Relaxed structures from a DFT study of these cases:
- (cyclopentadienyl)tris(dimethylamido)hafnium adsorbed on a full inhibitor layer of butanoic acid (bound by nPrCOOH + NH2* → C4H7O2* + NH3; 4.3 per nm²) on amorphous Si3N4 with 4.3 NH2 and 4.3 NH per nm²
- the reaction N-H* + HfCp(NMe2)3 → N-Hf(C5H5)(NMe2)2* + HNMe2 (HfCp(NMe2)3 = (cyclopentadienyl)tris(dimethylamido)hafnium) at a full inhibitor layer of butanoic acid (bound by nPrCOOH + NH2* → C4H7O2* + NH3; 4.3 per nm²) on amorphous Si3N4 with 4.3 NH2 and 4.3 NH per nm²
- the reaction [C4H7O2]* + HfCp(NMe2)3 → NMe2* + [C4H7O2]Hf(C5H5)(NMe2)2 (HfCp(NMe2)3 = (cyclopentadienyl)tris(dimethylamido)hafnium) at a full inhibitor layer of butanoic acid (bound by nPrCOOH + NH2* → C4H7O2* + NH3; 4.3 per nm²) on amorphous Si3N4 with 4.3 NH2 and 4.3 NH per nm²
- (cyclopentadienyl)tris(dimethylamido)hafnium adsorbed on a full inhibitor layer of butanoic acid (bound by nPrCOOH + NH2* → C4H7O2* + NH3; 4.3 per nm²), less one molecule per cell, on amorphous Si3N4 with 4.3 NH2 and 4.3 NH per nm²
- the reaction N-H* + HfCp(NMe2)3 → N-Hf(C5H5)(NMe2)2* + HNMe2 (HfCp(NMe2)3 = (cyclopentadienyl)tris(dimethylamido)hafnium) at a full inhibitor layer of butanoic acid (bound by nPrCOOH + NH2* → C4H7O2* + NH3; 4.3 per nm²), less one molecule per cell, on amorphous Si3N4 with 4.3 NH2 and 4.3 NH per nm²
- the reaction [C4H7O2]* + HfCp(NMe2)3 → NMe2* + [C4H7O2]Hf(C5H5)(NMe2)2 (HfCp(NMe2)3 = (cyclopentadienyl)tris(dimethylamido)hafnium) at a full inhibitor layer of butanoic acid (bound by nPrCOOH + NH2* → C4H7O2* + NH3; 4.3 per nm²), less one molecule per cell, on amorphous Si3N4 with 4.3 NH2 and 4.3 NH per nm²

They can include metastable forms and reference structures, such as a clean host or a free molecule. Learned potentials proposed many of the starting structures, and made any amorphous part.

A slab (C14H47N43O6Si31), relaxed in r2SCAN+rVV10 with the first 39 atoms held:
141
Lattice="10.7284 0 0 0.5929 10.8538 0 0 0 30" pbc="T T F"
H 2.188 4.547 6
H 5.754 2.33 6.18
H 10.494 4.261 6.169
H 3.997 7.335 6.398
H 6.981 8.052 6.417
H 3.483 2.948 6.589
H 6.258 10.457 6.727
H 5.228 4.859 6.786
Si 1.007 4.577 6.898
H 1.956 8.568 7.009
H 10.335 1.802 7.178
N 3.734 6.919 7.282
Si 5.192 1.868 7.478
N 3.711 2.662 7.536
N 8.811 6.255 7.483
H 2.967 10.382 7.474
N 5.474 0.144 7.553
H 8.732 0.884 7.606
H 11.187 8.916 7.608
N 0.959 6.191 7.706
Si 7.428 7.49 7.714
N 8.138 0.096 7.828
Si 4.791 5.75 7.882
Si 2.231 7.385 7.867
N 10.335 8.554 8.019
N 1.193 3.546 8.275
Si 10.277 6.88 8.401
N 3.258 10.443 8.433
Si 10.619 2.415 8.501
N 6.178 6.616 8.522
Si 6.697 0.455 8.707
N 6.376 2.136 8.839
Si 2.889 3.427 8.774
Si 9.291 9.658 8.783
Si 8.696 4.95 8.914
N 7.897 8.588 8.904
N 9.094 3.269 8.985
N 3.942 4.813 9.137
N 2.371 7.853 9.543
Si 2.258 0.795 9.616
N 0.539 1.145 9.564
Si 3.48 9.262 9.636
Si 7.489 3.033 9.838
N 9.805 5.954 9.786
N 7.273 4.742 9.889
N 3.073 2.267 9.996
N 4.976 8.642 10.033
Si 6.635 8.918 10.034
Si 6.417 6.197 10.212
N 7.105 10.53 10.337
N 9.643 10.531 10.309
Si 3.938 5.084 10.828
N 3.409 10.559 10.809
Si 10.518 0.282 10.901
Si 1.972 7.07 11.104
N 7.035 7.584 11.081
N 5.008 6.288 11.237
N 2.312 5.341 11.281
N 7.751 2.468 11.468
Si 10.047 5.755 11.452
Si 8.427 10.331 11.505
Si 3.66 2.451 11.612
N 4.665 3.788 11.633
Si 4.702 7.94 11.643
N 0.96 9.694 11.606
N 0.386 7.066 11.731
N 10.54 4.122 11.842
N 4.739 1.249 12.155
N 3.031 7.993 12.156
N 10.465 1.374 12.273
Si 9.408 2.787 12.305
Si 1.461 4.236 12.337
N 8.958 8.849 12.338
Si 4.364 10.703 12.261
Si 10.636 8.578 12.409
Si 6.43 1.697 12.483
N 8.741 6.031 12.519
Si 7.934 7.5 12.494
N 2.226 2.7 12.579
H 4.885 4.103 12.576
N 5.277 9.278 12.613
Si 2.129 9.373 12.841
N 7.38 0.359 12.893
Si 1.256 1.408 13.236
H 8.577 5.295 13.207
N 2.934 10.832 13.317
H 5.547 9.198 13.584
H 7.805 10.623 13.706
O 6.24 2.672 13.857
N 8.968 3.334 13.874
O 1.435 5.017 13.864
O 7.036 7.45 13.914
N 0.841 8.81 13.863
O 3.662 4.998 14.191
H 8.201 2.88 14.344
H 9.782 3.372 14.48
C 2.548 5.362 14.514
H 0.919 8.121 14.593
H 9.703 0.726 14.776
N 0.768 1.835 14.83
C 5.702 2.151 14.99
O 5.239 1.039 15.059
C 7.226 8.105 15.077
O 7.558 9.264 15.142
H 2.615 2.751 15.239
H 9.6 6.864 15.33
H 7.59 5.367 15.39
H 2.692 7.254 15.386
C 10.468 1.034 15.488
C 2.318 6.27 15.694
C 1.839 2.181 15.753
H 5.461 4.086 15.798
H 0.16 0.127 15.942
H 1.251 6.365 15.896
C 5.827 3.111 16.137
H 2.312 1.29 16.19
H 9.922 5.384 16.221
C 9.332 6.303 16.23
H 5.905 6.923 16.225
H 9.991 1.62 16.284
H 6.904 3.246 16.301
C 7.846 5.98 16.257
C 6.957 7.227 16.266
H 1.441 2.794 16.573
H 4.12 5.665 16.671
C 3.075 5.831 16.943
H 7.61 5.387 17.145
H 9.629 6.898 17.098
H 7.112 7.826 17.164
H 4.071 2.659 17.281
H 2.689 4.864 17.283
C 5.155 2.652 17.419
H 5.428 1.611 17.611
H 3.39 7.821 17.739
C 2.972 6.863 18.056
H 1.93 7.036 18.335
H 5.28 4.575 18.426
C 5.543 3.529 18.602
H 6.621 3.486 18.782
H 3.507 6.541 18.95
H 5.042 3.21 19.517

A molecule (C13H24HfN2O2), relaxed in r2SCAN+rVV10:
42
C13H24HfN2O2
C -3.906 -0.769 -1.102
C -3.081 -0.729 -2.381
C -2.408 0.626 -2.595
C -1.438 0.991 -1.491
O -0.579 0.021 -1.206
O -1.444 2.071 -0.934
H -4.382 -1.74 -0.962
H -3.281 -0.573 -0.227
H -4.691 -0.009 -1.117
H -3.72 -0.944 -3.242
H -2.312 -1.505 -2.354
H -1.838 0.612 -3.53
H -3.145 1.427 -2.667
Hf 0.8 -0.213 0.275
C 0.209 -2.617 0.528
C 0.998 -2.575 -0.648
C 2.308 -2.21 -0.281
C 2.334 -2.021 1.124
C 1.038 -2.285 1.627
H -0.844 -2.858 0.574
H 0.642 -2.749 -1.652
H 3.137 -2.069 -0.956
H 3.19 -1.724 1.712
H 0.733 -2.226 2.66
C 1.917 2.235 -0.526
N 2.408 0.916 -0.134
C 3.843 0.831 -0.23
H 0.823 2.302 -0.438
H 2.342 3.023 0.109
H 2.171 2.464 -1.57
H 4.326 1.585 0.407
H 4.196 -0.15 0.085
H 4.19 1.009 -1.258
C 0.397 1.883 2.596
N -0.049 0.734 1.841
C -1.339 0.261 2.298
H 0.459 1.658 3.671
H 1.385 2.201 2.262
H -0.295 2.729 2.476
H -1.661 -0.617 1.728
H -2.113 1.03 2.168
H -1.32 -0.025 3.361

A molecule (C13H24HfN2O2), relaxed in r2SCAN+rVV10:
42
C13H24HfN2O2
C -2.199 2.709 -1.876
C -2.776 1.521 -2.634
C -1.693 0.53 -3.064
C -0.956 -0.024 -1.882
O -1.585 -0.442 -0.867
O 0.318 -0.062 -1.861
H -2.979 3.419 -1.6
H -1.708 2.384 -0.955
H -1.461 3.241 -2.481
H -3.309 1.863 -3.524
H -3.501 0.997 -2.006
H -2.145 -0.315 -3.593
H -0.968 0.994 -3.735
Hf 0.386 -0.741 0.251
C -0.735 -2.97 0.471
C 0.261 -3.145 -0.522
C 1.521 -2.993 0.093
C 1.306 -2.706 1.464
C -0.091 -2.707 1.699
H -1.801 -2.987 0.305
H 0.084 -3.337 -1.57
H 2.478 -3.049 -0.404
H 2.068 -2.523 2.206
H -0.576 -2.512 2.643
C 2.306 1.413 -0.124
N 2.27 0.03 0.328
C 3.613 -0.436 0.578
H 1.298 1.811 -0.273
H 2.803 2.058 0.615
H 2.844 1.514 -1.076
H 4.108 0.175 1.347
H 3.619 -1.469 0.92
H 4.237 -0.374 -0.327
C -1.825 0.469 2.018
N -0.417 0.502 1.666
C 0.314 1.278 2.648
H -2.256 1.481 2.023
H -2.398 -0.127 1.309
H -1.976 0.053 3.027
H 1.378 1.29 2.419
H 0.189 0.866 3.662
H -0.048 2.317 2.682

A molecule (C13H24HfN2O2), relaxed in r2SCAN+rVV10:
42
C13H24HfN2O2
C -4.102 2.471 -2.574
C -2.925 1.972 -1.75
C -2.579 0.515 -2.073
C -1.438 0.021 -1.239
O -1.524 0.047 0.034
O -0.37 -0.408 -1.759
H -4.335 3.511 -2.34
H -3.89 2.41 -3.643
H -4.997 1.876 -2.379
H -3.145 2.05 -0.683
H -2.046 2.596 -1.937
H -3.448 -0.115 -1.857
H -2.323 0.396 -3.127
Hf 0.536 -0.718 0.326
C -0.376 -3.073 0.182
C 0.719 -2.988 -0.714
C 1.892 -2.784 0.042
C 1.523 -2.727 1.408
C 0.121 -2.922 1.493
H -1.412 -3.205 -0.093
H 0.656 -3.027 -1.791
H 2.89 -2.66 -0.352
H 2.198 -2.567 2.235
H -0.468 -2.917 2.397
C 2.603 0.281 -1.714
N 2.11 0.397 -0.353
C 3.059 1.139 0.451
H 1.918 -0.292 -2.337
H 2.722 1.27 -2.179
H 3.591 -0.207 -1.741
H 3.2 2.158 0.061
H 2.722 1.208 1.484
H 4.051 0.66 0.449
C 0.558 -0.332 3.561
N 0.471 0.101 2.188
C 0.097 1.507 2.135
H -0.399 -0.2 4.087
H 0.839 -1.381 3.631
H 1.308 0.254 4.115
H 0.82 2.131 2.681
H -0.896 1.679 2.571
H 0.071 1.874 1.104
